Relaxed surfaces of RhTe (P21/c)

Miller indices refer to the conventional cell with roughly a = 4.4 Å, b = 6.5 Å, c = 5.8 Å, beta = 104.5°. A slab's termination, or an adsorbate's site, needn't be the most stable one. Unless it was free, the lattice is the bulk crystal's, which may come from another functional.

A (100) slab (12 Rh and 12 Te atoms), relaxed in r2SCAN+rVV10:
24
Lattice="5.7639 0 0 0 6.5306 0 0 0 25.2267" pbc="T T F"
Te 1.668 0.347 7.132
Te 4.55 2.918 7.132
Rh 2.724 4.648 7.862
Rh 5.606 5.148 7.862
Rh 0.07 1.374 8.964
Rh 2.952 1.891 8.964
Te 1.078 3.666 9.535
Te 3.96 6.13 9.535
Te 0.681 0.46 11.446
Te 3.563 2.805 11.446
Rh 1.653 4.608 11.953
Rh 4.535 5.188 11.953
Rh 4.781 1.343 13.274
Rh 1.899 1.923 13.274
Te 5.753 3.726 13.78
Te 2.871 6.07 13.78
Te 5.357 0.4 15.691
Te 2.475 2.865 15.691
Rh 0.6 4.639 16.263
Rh 3.482 5.157 16.263
Rh 3.71 1.382 17.365
Rh 0.828 1.883 17.365
Te 4.766 3.612 18.095
Te 1.884 6.184 18.095
